Relaxed structures: Ga3Cr on amorphous HfSiO4

The learned potential PET-MAD made the oxide and the electrode by melting and quenching. DFT then relaxed the atoms toward forces of 0.1 eV/Å.

A periodic stack of oxide and electrode (Cr18Ga52Hf19O76Si19), relaxed in r2SCAN:
184
Lattice="10.5 0 0 0 10.5 0 0 0 27.5139" pbc="T T T"
Si 10.231 1.565 0.318
O 2.148 9.078 0.307
O 7.226 7.324 0.439
Hf 9.211 8.448 0.512
O 5.139 9.031 0.975
O 9.78 6.74 1.159
O 5.793 4.86 1.352
O 3.795 6.587 1.372
Hf 5.789 0.709 1.463
Si 6.486 8.3 1.511
O 7.489 9.615 1.527
O 3.605 0.778 1.636
O 3.203 3.951 1.586
O 10.271 1.444 1.906
O 8.592 4.527 1.937
Si 4.23 5.15 1.919
O 10.2 9.432 1.941
Hf 1.666 10.276 1.895
Si 9.586 5.722 2.396
O 7.511 1.542 2.526
O 5.302 2.417 2.502
Hf 6.992 3.608 2.631
Hf 3.367 2.384 2.824
O 6.484 7.584 2.945
O 2.437 8.894 3.007
Hf 8.929 0.245 3.142
O 0.453 5.253 3.084
O 4.283 5.122 3.55
O 1.785 1.046 3.552
O 8.919 6.611 3.641
Si 7.695 7.624 4.083
O 8.209 9.133 4.149
O 6.886 4.427 4.35
Si 2.514 8.464 4.567
O 9.435 1.103 4.798
O 3.74 1.911 4.758
O 3.738 7.414 4.829
Hf 0.571 5.832 5.001
Si 3.832 5.795 4.981
O 1.137 7.716 4.952
Si 2.496 0.93 5.078
O 2.392 5.192 5.391
O 7.054 6.923 5.383
O 2.78 9.861 5.387
O 9.815 3.892 5.463
Si 6.614 5.375 5.656
O 5.033 5.387 6.001
O 1.513 1.566 6.186
Hf 10.153 1.98 6.368
O 9.888 6.084 6.647
Si 9.175 4.649 6.799
O 7.549 4.769 6.831
O 9.687 3.545 7.887
Ga 9.559 10.457 8.261
Ga 10.2 7.97 8.457
Ga 7.127 1.055 9.236
Ga 1.344 6.276 9.407
Ga 10.288 4.32 9.693
Ga 8.386 6.506 9.974
Ga 8.131 9.209 10.053
Ga 3.119 2.454 10.21
Ga 5.786 3.271 10.249
Ga 3.612 5.067 10.407
Ga 2.933 10.377 10.408
Ga 5.478 9.672 10.462
Ga 5.852 6.784 10.615
Ga 3.245 7.736 10.601
Ga 0.33 10.052 10.584
Ga 8.158 3.874 11.188
Ga 0.417 2.479 11.287
Ga 8.385 0.916 11.524
Ga 0.475 7.208 11.575
Cr 9.198 8.95 12.514
Ga 4.674 2.765 12.62
Ga 8.364 6.534 12.57
Ga 6.019 0.635 12.776
Ga 2.619 1.32 12.849
Ga 6.332 8.458 12.847
Ga 2.528 4.504 12.86
Cr 0.08 0.578 13.037
Ga 10.362 4.791 13.096
Cr 1.243 9.336 13.076
Ga 2.87 7.142 13.184
Cr 9.097 2.572 13.432
Cr 7.84 4.22 13.737
Ga 3.719 9.739 13.789
Cr 8.251 10.348 13.845
Cr 0.97 2.729 14.099
Cr 0.128 7.237 14.107
Ga 5.594 3.707 14.725
Cr 8.061 8.004 14.651
Ga 6.459 6.061 14.847
Cr 4.603 1.34 14.945
Cr 10.265 9.388 14.908
Ga 7.211 1.821 15.045
Cr 3.091 3.15 15.039
Ga 3.911 5.604 15.017
Cr 8.998 5.929 14.955
Cr 4.886 7.9 14.959
Cr 6.029 9.919 15.031
Cr 1.773 0.543 15.096
Cr 9.778 1.227 15.251
Ga 1.148 5.198 15.365
Ga 2.083 8.411 15.403
Ga 9.229 3.594 15.822
Cr 4.194 9.535 16.347
Ga 8.229 9.967 16.444
Ga 1.076 2.565 16.614
Ga 9.516 7.686 16.731
Ga 6.474 7.994 16.961
Ga 3.281 1.237 17.318
Ga 0.155 0.062 17.41
Ga 5.92 0.668 17.397
Ga 5.235 3.303 17.414
Ga 3.992 7.188 17.364
Ga 2.925 4.84 17.544
Ga 8.289 1.736 17.793
Ga 9.167 5.347 17.767
Ga 1.148 6.73 17.789
Ga 6.623 5.557 18.002
Ga 2.216 9.272 18.001
Ga 10.102 3.154 18.799
Ga 2.156 2.898 18.962
O 6.22 6.091 19.949
O 7.135 8.878 20.368
O 4.643 10.413 20.729
Si 6.875 7.332 20.756
O 2.842 5.927 21.307
O 5.495 3.738 21.386
O 8.222 6.794 21.511
Hf 4.766 5.635 21.56
O 2.1 9.991 21.635
Si 3.494 0.271 21.763
O 8.217 3.24 21.774
O 5.619 7.524 21.827
O 0.29 6.547 21.877
O 9.788 8.991 21.937
Hf 6.179 9.781 21.857
O 6.81 1.206 22.072
Si 6.634 2.881 22.075
O 3.233 1.814 22.175
O 1.216 4.058 22.227
Si 1.57 5.624 22.248
Si 9.501 7.431 22.222
O 0.13 1.441 22.742
Hf 0.652 9.959 22.932
O 4.292 10.067 23.141
Hf 8.834 2.186 23.294
Hf 1.847 2.585 23.337
O 4.61 5.514 23.488
O 7.146 8.961 23.519
O 6.724 3.104 23.718
O 1.86 5.986 23.834
O 9.286 7.419 23.908
O 1.295 8.634 24.301
O 2.246 0.631 24.436
Si 3.832 0.109 24.62
O 9.727 3.345 24.581
Si 7.837 8.004 24.586
O 2.656 3.576 24.797
O 10.173 0.046 24.905
O 7.86 1.184 24.955
O 4.781 1.299 25.036
Hf 3.603 5.291 25.103
Hf 0.658 6.864 25.246
O 7.279 6.678 25.259
Hf 6.185 2.538 25.594
Si 8.771 0.086 25.694
O 3.578 9.482 25.765
O 8.144 9.07 25.872
Si 9.389 3.989 26.042
O 5.175 4.212 26.043
Hf 1.467 9.849 26.033
O 10.023 5.454 26.052
O 7.764 4.015 26.322
O 2.348 6.654 26.27
O 4.874 6.698 26.287
O 0.054 8.382 26.552
Hf 6.502 5.673 26.782
O 9.097 0.473 27.246
O 10.018 3.003 27.173
O 1.139 0.882 27.366
O 6.242 1.551 27.382
Hf 3.673 7.846 27.416

A periodic stack of oxide and electrode (Cr18Ga52Hf19O76Si19), relaxed in r2SCAN:
184
Lattice="10.5 0 0 0 10.5 0 0 0 27.391" pbc="T T T"
Hf 10.052 4.187 0.033
O 5.285 0.339 0.338
O 1.534 3.971 0.317
O 2.667 9.923 0.274
O 9.017 0.486 0.405
O 4.025 4.779 0.447
O 1.924 7.007 0.404
O 3.501 2.138 0.848
O 7.741 8.28 0.886
Hf 5.962 8.989 0.924
Si 2.948 3.703 0.992
Hf 1.368 8.828 1.185
O 10.097 2.585 1.557
Hf 8.761 6.769 1.558
Si 9.82 1.016 1.699
O 6.032 3.345 1.866
Hf 5.171 1.636 1.976
O 9.686 4.926 2.016
O 0.623 0.139 2.079
O 7.095 5.827 2.168
O 6.609 0.185 2.442
O 2.926 3.843 2.602
O 10.204 7.951 2.55
O 5.071 8.375 2.575
Si 6.583 4.494 2.906
O 8.969 1.063 3.121
O 2.654 9.323 3.12
Hf 9.711 3.535 3.473
Si 7.705 0.116 3.63
O 7.797 3.73 3.654
Si 4.017 8.58 3.722
O 4.419 1.496 3.796
O 8.187 9.081 3.808
O 1.243 2.263 4.006
Si 2.138 3.663 3.973
O 5.421 4.827 4.001
Si 9.665 8.439 4.039
Hf 1.546 0.225 4.12
O 0.934 4.753 4.053
O 3.51 7.244 4.469
O 0.084 9.596 4.66
O 9.551 7.11 4.93
O 4.643 9.518 4.927
O 7.18 0.761 4.996
O 3.197 3.81 5.164
Si 4.718 4.404 5.396
Hf 5.397 1.328 5.518
O 9.625 3.935 5.584
Hf 0.097 5.705 5.792
O 2.414 10.394 5.839
O 5.525 3.192 6.085
Si 3.377 6.838 6.053
O 4.518 5.716 6.337
O 1.9 6.29 6.269
Si 3.771 9.681 6.357
O 3.621 8.19 6.951
O 4.676 0.295 7.074
Ga 8.657 3.598 7.334
Ga 10.081 5.843 8.443
Ga 9.161 1.488 8.712
Ga 7.418 5.274 8.896
Ga 8.361 7.712 9.115
Ga 7.216 10.011 9.058
Ga 1.594 5.538 9.848
Ga 0.292 8.119 9.886
Ga 4.723 9.535 9.975
Ga 9.956 3.678 10.12
Ga 2.515 0.679 10.312
Ga 10.357 0.055 10.465
Ga 2.848 7.889 10.677
Ga 2.56 3.196 10.856
Ga 7.226 3.826 10.94
Ga 7.893 1.252 11.024
Ga 6.734 8.084 11.063
Ga 8.971 5.951 11.4
Ga 5.045 1.082 11.584
Ga 4.795 3.958 11.978
Cr 2.678 5.53 12.02
Ga 4.922 6.637 12.143
Cr 9.131 8.599 12.095
Ga 0.677 7.086 12.241
Ga 0.836 1.827 12.325
Cr 0.642 4.46 12.258
Ga 1.961 9.903 12.771
Cr 9.396 0.074 12.892
Cr 6.687 2.385 12.887
Ga 4.737 9.217 12.883
Cr 7.204 10.059 12.858
Ga 9.036 3.174 13.188
Cr 2.87 7.65 13.395
Ga 6.995 7.539 13.53
Cr 2.288 3.629 13.603
Cr 9.262 6.532 13.952
Ga 7.085 4.647 14.121
Cr 5.293 0.726 14.299
Cr 0.471 8.481 14.266
Ga 3.736 5.479 14.418
Ga 1.092 5.635 14.445
Ga 2.773 1.403 14.547
Ga 4.853 3.162 14.484
Cr 0.565 2.869 14.605
Ga 7.881 1.133 14.759
Cr 8.721 9.027 14.782
Ga 0.245 0.429 14.95
Cr 6.294 9.483 15.037
Cr 4.706 7.671 15.087
Cr 3.585 9.609 15.051
Cr 7.794 6.572 15.635
Ga 9.483 4.543 15.769
Cr 10.119 7.119 15.9
Ga 2.24 7.517 15.887
Ga 5.513 5.451 16.195
Ga 2.296 3.672 16.547
Ga 5.256 0.561 16.916
Ga 0.283 9.391 16.94
Ga 2.637 0.373 17.22
Ga 8.702 2.329 17.151
Ga 7.775 10.498 17.202
Ga 0.594 1.765 17.253
Ga 4.782 3.05 17.279
Ga 6.117 7.849 17.306
Ga 7.225 4.277 17.628
Ga 1.197 5.62 17.718
Ga 8.551 8.235 17.673
Ga 3.871 8.626 17.748
Ga 9.06 5.855 18.178
Ga 1.586 7.952 18.617
O 0.995 8.564 20.434
O 0.469 0.803 20.478
O 10.436 3.449 20.985
Si 0.495 9.892 21.244
O 5.083 2.631 21.256
O 7.942 4.438 21.301
O 10.11 6.121 21.307
Si 0.716 2.118 21.46
O 2.335 2.361 21.473
Si 9.507 4.649 21.634
O 9.589 9.239 21.857
Si 3.821 2.029 22.058
Hf 6.221 4.008 22.159
Hf 0.776 7.421 22.234
O 3.932 0.43 22.306
O 4.985 5.48 22.414
O 2.839 7.766 22.447
O 1.418 9.762 22.594
O 0.075 1.519 22.84
O 1.588 5.691 23.156
O 9.696 4.524 23.265
O 3.999 2.815 23.499
Hf 3.612 6.292 23.526
Hf 3.314 9.543 23.498
O 7.176 10.323 23.63
Hf 8.804 9.152 23.655
O 7.591 7.588 23.921
O 1.413 3.266 23.989
O 6.853 3.746 23.979
Si 0.626 4.636 23.999
O 10.403 7.801 24.098
O 4.859 7.933 24.096
Hf 0.867 1.443 24.646
Si 6.292 7.629 24.879
O 4.842 0.161 24.97
Si 3.689 3.248 25.027
O 2.272 10.455 24.954
O 3.582 4.878 25.094
Si 6.45 10.484 25.051
O 9.615 10.485 25.075
O 2.507 7.238 25.243
O 0.383 5.136 25.521
O 6.067 6.193 25.637
O 2.589 2.279 25.761
Hf 6.532 4.197 25.813
O 6.615 8.995 25.821
O 7.356 1.076 25.898
O 5.006 2.88 25.939
Hf 0.562 7.215 25.985
O 10.038 2.192 26.083
Si 8.95 0.954 26.236
Hf 3.615 0.7 26.591
O 8.116 3.898 26.848
Hf 3.57 6.425 26.831
O 0.159 8.799 27.072
O 9.63 6.263 27.247
O 4.737 7.838 27.315

A periodic stack of oxide and electrode (Cr18Ga52Hf19O76Si19), relaxed in r2SCAN:
184
Lattice="10.5 0 0 0 10.5 0 0 0 26.8787" pbc="T T T"
O 5.344 9.319 0.027
O 3.107 5.225 0.356
Hf 0.635 2.309 0.504
Si 1.642 8.37 0.638
Hf 9.817 5.76 0.779
O 9.252 1.772 0.917
O 0.887 6.991 0.955
O 7.824 9.421 0.979
O 5.287 6.818 1.111
O 3.19 8.383 1.158
Si 4.807 8.373 1.232
O 0.879 9.596 1.39
O 8.39 6.672 1.605
O 6.993 2.397 1.92
Hf 4.217 5.41 1.91
O 1.863 2.107 1.985
O 10.391 4.215 2.064
O 4.317 3.226 2.214
O 5.585 8.822 2.574
O 4.05 0.663 2.655
Hf 7.772 8.218 2.691
Si 3.216 2.009 2.786
Si 5.852 3.044 2.861
Si 0.338 9.629 2.958
O 6.145 4.644 3.093
Hf 8.472 1.269 3.151
O 9.631 8.6 3.192
O 10.301 0.618 3.252
O 3.155 6.037 3.373
O 7.369 10.22 3.632
Si 10.269 4.527 3.668
O 1.601 9.303 3.893
O 8.704 4.75 3.955
O 0.597 5.88 4.018
Hf 5.329 10.371 3.99
O 5.671 2.135 4.14
O 7.11 6.868 4.127
O 2.918 2.375 4.338
Si 7.22 5.293 4.29
O 0.418 3.324 4.554
Si 2.102 6.034 4.622
O 4.072 9.068 4.715
O 8.151 2.181 4.784
Si 2.542 8.923 5.142
Si 1.865 3.187 5.296
O 2.402 4.708 5.512
O 2.227 7.363 5.519
O 6.718 4.537 5.658
O 5.477 0.546 5.971
Hf 6.589 2.332 6.14
O 2.324 9.945 6.392
O 1.914 2.309 6.642
O 4.748 2.802 6.933
Ga 9.071 8.608 6.929
Hf 3.713 1.086 6.958
Ga 6.442 8.095 7.053
Ga 9.164 0.825 7.43
Ga 6.527 5.502 7.449
Ga 0.613 2.332 8.287
Ga 2.109 9.342 8.314
Ga 9.146 4.33 8.522
Ga 4.256 5.237 8.506
Ga 4.672 9.088 8.666
Ga 10.228 6.63 8.802
Ga 2.315 6.775 8.783
Ga 7.425 2.136 8.877
Cr 4.996 2.726 8.947
Ga 7.572 9.808 8.916
Ga 7.615 7.068 9.335
Ga 10.306 9.436 9.3
Ga 2.732 1.088 9.511
Ga 2.644 3.679 9.723
Cr 5.378 0.839 9.79
Cr 6.79 4.532 9.853
Ga 4.533 6.867 10.46
Cr 6.16 8.885 10.74
Ga 0.506 4.564 10.824
Cr 7.562 0.604 11.115
Ga 8.782 2.946 11.119
Cr 8.726 5.576 11.095
Cr 6.342 2.615 11.217
Cr 4.968 4.466 11.226
Cr 8.655 8.635 11.206
Ga 3.645 9.861 11.347
Ga 10.073 0.47 11.434
Cr 4.096 1.9 11.469
Ga 0.229 7.133 11.62
Cr 6.724 6.736 11.7
Ga 1.676 1.473 12.126
Ga 2.587 7.54 12.182
Cr 5.782 0.394 12.348
Ga 2.638 3.958 12.38
Cr 7.088 4.733 12.576
Cr 5.062 8.248 12.601
Cr 7.487 9.068 12.896
Cr 4.432 5.857 12.961
Ga 9.627 4.543 13.273
Cr 8.555 6.969 13.342
Ga 10.011 9.154 13.362
Ga 5.224 3.108 13.47
Ga 3.63 0.715 13.942
Ga 7.987 0.766 13.862
Cr 6.379 7.129 14.12
Ga 7.714 3.044 14.514
Ga 0.87 0.506 14.634
Ga 0.699 3.019 14.558
Ga 2.399 5.424 14.563
Ga 5.712 9.745 14.673
Ga 3.77 7.693 14.758
Ga 0.13 6.432 14.976
Ga 5.055 5.197 15.315
Ga 3.395 2.92 15.398
Ga 7.987 5.563 15.39
Ga 8.216 8.792 15.495
Ga 0.239 8.823 15.955
Ga 2.748 9.526 16.105
Ga 10.02 3.821 16.763
Ga 5.918 8.11 16.852
Ga 5.559 2.261 17.061
Ga 4.942 10.378 17.168
Ga 7.659 3.669 17.312
Ga 1.629 5.009 17.461
Ga 6.146 5.734 17.643
Ga 4.058 4.285 17.664
O 1.004 6.29 18.702
Si 0.474 6.373 20.172
O 10.258 7.773 20.503
O 9.974 5.118 20.685
O 5.843 9.554 20.769
O 3.149 0.115 20.871
O 8.514 9.52 21.071
O 1.403 2.245 21.335
O 1.631 6.094 21.322
O 3.879 7.986 21.268
O 0.594 10.171 21.258
Si 4.292 9.534 21.352
Si 7.127 8.854 21.511
Si 10.004 9.008 21.515
Si 1.797 0.692 21.61
O 6.606 4.295 21.551
O 7.266 7.209 21.669
Hf 8.165 5.319 21.831
Hf 1.022 4.123 22.053
O 3.101 4.415 22.126
O 9.193 3.527 22.646
Hf 3.214 6.651 22.566
Hf 4.932 3.93 22.675
O 7.606 1.183 22.761
O 4.431 9.989 22.923
O 5.249 2.064 22.972
O 9.964 8.442 23.044
O 6.819 9.128 23.114
O 5.027 5.927 23.201
O 2.037 0.632 23.319
Si 8.768 2.074 23.304
O 10.406 5.581 23.318
O 2.152 8.313 23.294
O 10.095 1.185 23.403
Hf 6.041 0.497 23.795
O 1.249 3.178 23.944
O 7.708 5.614 23.85
Hf 6.396 7.323 23.991
Si 0.96 1.566 24.175
O 2.207 6.014 24.339
Hf 0.553 7.341 24.288
O 4.574 8.038 24.574
Hf 3.229 9.428 24.572
O 4.117 3.639 24.667
O 8.452 2.653 24.825
Hf 9.239 4.657 24.78
O 4.269 0.776 25.138
Hf 2.409 4.46 25.6
O 7.222 8.124 25.571
O 7.093 0.349 25.668
O 0.833 1.176 25.716
Si 4.258 2.318 25.71
O 9.847 6.427 25.671
O 1.683 8.605 25.857
O 0.492 4.063 26.306
O 5.669 2.611 26.43
O 2.861 2.598 26.479
Si 6.956 9.423 26.524
Hf 7.643 2.452 26.747
O 8.355 4.353 26.667

A periodic stack of oxide and electrode (Cr18Ga52Hf19O76Si19), relaxed in r2SCAN:
184
Lattice="10.5 0 0 0 10.5 0 0 0 26.7305" pbc="T T T"
Si 5.694 7.381 0.025
Hf 3.13 5.558 0.093
O 3.172 3.649 0.247
O 8.598 2.5 0.265
Si 10.111 2.067 0.574
O 2.804 0.008 0.73
O 10.15 0.428 0.72
O 9.136 7.025 0.667
Hf 4.241 1.905 0.815
O 5.951 2.898 0.805
O 1.079 5.151 1.058
Si 7.469 3.135 1.238
O 7.802 4.68 1.424
Hf 0.344 6.907 1.516
O 6.281 7.712 1.539
O 8.783 9.195 1.893
O 0.123 2.663 2.012
O 0.955 9.029 1.997
O 5.385 0.647 2.081
O 3.299 5.704 2.112
Si 2.529 9.713 2.14
Si 10.095 10.06 2.121
Hf 1.997 3.811 2.344
Hf 7.798 6.427 2.33
O 3.656 8.601 2.322
O 3.092 2.271 2.371
O 7.701 2.166 2.652
O 9.664 6.393 3.126
Si 6.314 1.352 3.19
O 10.143 0.415 3.447
O 2.393 0.103 3.463
Hf 5.258 8.579 3.541
Si 3.206 6.021 3.729
O 6.945 5.349 3.795
O 1.66 6.568 3.934
Hf 9.789 2.341 4.042
O 0.724 3.918 4.012
O 7.31 7.915 3.958
O 6.771 0.048 4.095
O 5.636 2.447 4.136
O 3.114 4.434 4.193
O 4.442 6.909 4.235
O 8.965 4.106 4.931
Hf 0.026 5.712 4.932
O 4.354 9.69 4.876
Si 3.029 0.119 4.977
Si 7.579 4.962 5.195
Si 8.224 8.019 5.312
O 9.761 8.546 5.363
O 8.712 0.925 5.528
O 3.377 1.635 5.494
O 0.587 1.871 5.488
Si 7.261 0.185 5.681
Hf 2.057 3.389 5.728
O 8.406 6.391 5.761
O 1.868 10.007 5.932
Hf 5.263 2.706 6.043
O 6.607 4.208 6.2
O 7.408 9.137 6.21
Hf 10.479 10.394 6.174
O 1.032 4.95 6.392
O 6.253 1.047 6.561
O 3.757 3.883 6.698
Ga 9.875 1.699 8.487
Ga 3.685 4.413 8.571
Ga 4.025 6.935 8.653
Ga 6.777 6.695 9.113
Ga 2.148 8.749 9.099
Ga 10.254 9.643 9.068
Ga 4.744 1.797 9.309
Ga 2.064 2.559 9.293
Ga 6.356 3.911 9.385
Ga 4.615 9.707 9.413
Ga 7.553 1.617 9.73
Ga 8.783 7.952 10.306
Ga 10.113 3.304 10.375
Ga 0.066 5.968 10.481
Ga 6.809 9.473 10.661
Ga 1.083 0.776 10.874
Ga 2.442 6.706 10.917
Ga 4.97 7.149 11.124
Ga 4.231 3.432 11.324
Ga 7.768 5.262 11.298
Cr 9.173 0.301 11.385
Ga 2.929 9.508 11.656
Ga 1.784 3.962 11.79
Cr 0.44 8.649 11.811
Ga 4.487 1.02 12.157
Ga 8.156 2.715 12.23
Cr 6.973 7.467 12.524
Ga 6.833 0.612 12.72
Cr 9.857 4.528 12.703
Cr 9.392 6.869 12.701
Cr 8.67 9.235 12.758
Cr 0.04 2.18 12.938
Cr 5.277 9.049 12.864
Ga 5.679 4.647 12.976
Cr 1.248 6.152 13.089
Cr 0.586 10.29 13.274
Ga 2.446 1.803 13.477
Ga 3.253 7.583 13.486
Cr 7.955 4.95 13.872
Ga 3.419 5.006 13.927
Cr 8.874 1.015 14.085
Cr 0.417 8.046 14.157
Cr 1.15 3.938 14.307
Ga 5.635 6.865 14.549
Ga 2.863 9.854 14.451
Ga 6.728 2.718 14.605
Cr 8.431 7.212 14.682
Ga 6.927 9.384 14.693
Cr 9.229 3.21 14.832
Ga 4.972 0.834 15.033
Cr 10.071 5.677 14.951
Cr 9.444 9.71 15.169
Ga 0.489 1.466 15.503
Ga 3.073 3.139 15.804
Ga 1.803 6.205 15.939
Ga 8.121 4.994 16.536
Ga 1.198 9.698 16.605
Ga 8.326 1.25 16.66
Ga 4.085 6.823 16.742
Ga 10.136 7.593 16.664
Ga 0.461 3.933 16.843
Ga 5.337 4.443 17.001
Ga 3.737 9.381 17.081
Ga 6.55 6.927 17.186
Ga 7.92 9.071 17.159
Ga 5.92 0.138 17.456
Ga 1.886 1.637 17.839
Ga 4.501 2.157 17.811
Ga 8.786 3.143 18.237
Ga 0.322 2.531 19.637
O 9.959 8.235 19.946
O 7.71 9.693 20.43
O 6.149 1.281 20.536
O 4.231 3.126 20.629
Si 9.162 9.293 20.923
Si 5.58 2.581 21.329
O 1.137 3.254 21.259
O 10.427 5.819 21.292
Si 0.033 7.392 21.255
Si 6.532 10.415 21.3
O 5.268 9.388 21.375
O 10.092 10.462 21.489
O 6.764 3.637 21.633
O 1.295 8.161 21.852
O 2.497 0.702 22.014
Hf 2.91 2.626 22.085
O 9.187 8.085 22.166
O 2.705 5.019 22.47
O 4.041 7.355 22.616
Hf 1.14 10.038 22.682
O 7.05 0.226 22.796
O 4.937 2.139 22.814
Hf 0.649 4.66 22.754
Si 5.117 8.558 22.763
O 6.538 7.904 23.122
Si 3.756 5.915 23.292
Hf 6.81 4.198 23.516
O 10.02 3.313 23.738
O 5.08 5.126 23.699
O 8.222 5.522 23.785
O 1.971 3.055 23.899
Hf 8.232 7.44 23.934
O 4.656 9.637 23.92
O 0.493 6.394 24.045
O 0.596 0.77 24.17
Hf 6.126 0.919 24.442
O 1.925 8.817 24.443
Si 0.6 2.347 24.482
O 6.916 2.675 24.679
O 2.971 6.304 24.739
Si 1.56 7.26 24.864
O 9.361 8.65 25.083
O 4.356 1.042 25.638
Hf 3.431 9.761 25.581
O 7.004 7.604 25.799
O 7.103 10.424 25.863
O 0.571 2.515 26.105
O 4.502 8.411 26.39
O 1.599 7.272 26.502
Hf 8.269 9.047 26.615
O 5.067 5.917 26.672

A periodic stack of oxide and electrode (Cr18Ga52Hf19O76Si19), relaxed in r2SCAN:
184
Lattice="10.5 0 0 0 10.5 0 0 0 27.8664" pbc="T T T"
O 3.658 0.339 0.032
O 10.044 7.217 0.045
Hf 8.286 5.608 0.271
O 1.313 9.467 0.335
O 9.9 2.39 0.472
O 6.872 4.293 0.631
O 4.193 7.973 0.566
Si 5.603 3.371 0.974
O 4.18 4.266 1.074
O 9.261 10.08 1.467
Hf 0.823 6.272 1.575
O 2.905 6.21 1.76
O 7.442 6.871 1.779
Si 1.573 9.509 1.947
O 9.621 5.289 2.034
Hf 7.646 8.856 1.998
Hf 9.737 1.44 2.134
Si 4.449 8.525 2.124
O 5.805 9.441 2.096
O 1.578 4.161 2.285
Si 3.124 4.69 2.319
O 5.718 2.673 2.408
O 0.646 8.233 2.408
O 3.097 9.368 2.418
O 1.037 0.423 2.592
O 7.945 1.457 2.932
O 4.74 7.403 3.235
Si 6.896 2.548 3.537
O 7.63 4.003 3.654
Hf 7.774 6.002 3.734
O 1.097 6.236 3.673
O 8.63 8.145 3.674
O 10.458 2.365 3.836
O 3.773 4.471 3.759
Hf 0.189 4.428 3.954
Hf 10.457 7.723 4.45
Hf 1.374 1.049 4.634
O 1.306 9.421 4.715
O 9.446 5.831 4.814
O 3.194 1.526 4.893
O 6.258 2.04 4.921
O 6.557 6.457 5.116
Hf 4.792 7.309 5.245
O 1.597 4.046 5.265
Si 3.125 4.62 5.299
O 4.271 9.225 5.278
O 3.245 6.182 5.656
Hf 4.699 1.932 6.107
O 4.053 3.769 6.277
O 0.715 0.527 6.446
O 10.489 8.242 6.409
Si 1.076 9.434 6.398
Si 4.025 9.396 6.879
O 2.435 9.103 7.202
O 4.427 0.377 7.32
O 4.931 8.122 7.39
Ga 5.325 3.059 9.039
Ga 6.836 0.841 9.246
Ga 5.851 8.019 9.206
Ga 2.578 2.852 9.336
Ga 1.331 0.649 9.67
Ga 6.056 5.414 9.742
Ga 9.276 0.224 9.796
Ga 0.085 7.107 10.001
Ga 1.893 5.072 10.059
Ga 8.617 5.385 10.25
Ga 8.308 8.321 10.198
Ga 2.44 8.925 10.326
Ga 4.808 10.125 10.339
Ga 9.404 2.857 10.392
Ga 4.252 6.758 11.038
Ga 4.221 2.063 11.235
Ga 6.93 3.148 11.175
Cr 1.898 6.89 11.677
Ga 0.953 3.137 11.941
Ga 6.748 0.475 11.996
Cr 3.438 4.374 12.116
Ga 1.977 0.646 12.34
Ga 10.437 8.486 12.306
Ga 9.799 0.604 12.399
Ga 10.255 5.696 12.557
Ga 7.819 6.819 12.625
Ga 5.551 8.484 12.681
Ga 5.905 5.237 12.829
Ga 2.868 8.864 13.1
Cr 4.41 0.417 13.293
Cr 5.624 2.654 13.301
Cr 7.94 2.169 13.443
Cr 3.08 2.603 13.484
Cr 3.427 6.392 13.57
Cr 1.872 4.76 13.678
Cr 1.273 7.255 14.249
Cr 0.697 1.858 14.263
Cr 0.714 9.782 14.301
Cr 6.654 0.813 14.521
Cr 4.362 4.377 14.61
Ga 9.423 7.945 14.828
Ga 7.154 8.779 14.751
Cr 2.43 0.43 14.947
Cr 4.716 9.463 14.92
Ga 9.055 0.367 14.976
Ga 6.799 3.425 15.302
Ga 10.348 5.482 15.331
Ga 9.363 3.17 15.356
Ga 5.098 6.818 15.408
Ga 4.576 1.751 15.512
Cr 2.637 8.368 15.588
Ga 2.303 3.11 15.816
Ga 2.588 5.752 16.058
Cr 0.621 9.267 16.358
Cr 0.457 1.229 16.461
Ga 6.5 10.144 17.149
Ga 6.015 4.894 17.194
Ga 6.955 7.452 17.323
Ga 8.815 5.031 17.641
Ga 9.553 7.585 17.589
Ga 2.506 10.473 17.625
Ga 4.42 8.724 17.651
Ga 9.078 10.299 17.68
Ga 6.483 2.182 17.829
Ga 9.116 2.458 17.904
Ga 1.815 7.551 17.962
Ga 3.846 2.154 18.104
Ga 1.295 2.93 18.214
Ga 4.513 6.294 18.68
Ga 2.183 5.194 18.759
O 5.051 6.168 20.637
O 9.845 9.478 20.699
O 7.889 7.423 20.765
O 7.688 4.417 21.419
O 1.577 1.185 21.476
Hf 3.492 5.169 21.502
Si 9.058 8.286 21.471
O 3.275 3.249 21.561
Hf 6.727 6.093 21.701
O 9.231 2.18 21.796
Hf 10.289 0.532 21.861
O 4.234 0.78 21.896
Si 2.964 1.752 22.051
Si 8.883 3.695 22.239
O 10.223 4.609 22.199
O 1.935 6.072 22.16
O 10.119 7.272 22.153
Si 0.416 5.987 22.703
O 8.369 9.201 22.679
O 4.947 5.396 23.092
O 7.164 6.976 23.413
O 5.823 9.25 23.425
Hf 5.099 0.513 23.657
O 6.739 1.532 23.678
Si 7.263 8.554 23.687
O 0.207 10.43 23.664
O 2.951 1.763 23.753
O 8.343 3.673 23.788
O 0.465 5.998 24.321
O 3.148 4.217 24.425
Si 7.21 2.805 24.564
Si 4.697 4.773 24.595
O 5.823 3.618 24.828
Si 2.457 2.833 24.917
O 0.871 2.9 25.122
Si 0.664 10.008 25.129
O 7.75 8.801 25.219
O 2.254 9.983 25.339
O 4.749 0.551 25.67
O 0.097 8.527 25.689
O 7.989 2.388 25.92
O 4.626 5.58 25.994
Hf 0.6 6.524 26.165
O 10.313 0.414 26.257
O 5.387 8.485 26.269
O 3.121 2.485 26.356
Hf 9.836 2.804 26.42
O 2.52 7.452 26.397
Si 6.943 8.192 26.499
Hf 3.585 9.262 26.688
O 9.633 4.811 26.759
O 7.316 6.651 26.786
Si 4.247 1.474 26.927
Hf 9.878 9.33 27.513
O 5.406 2.322 27.641
O 1.647 5.476 27.59
Hf 3.571 6.19 27.555
O 7.748 8.974 27.737
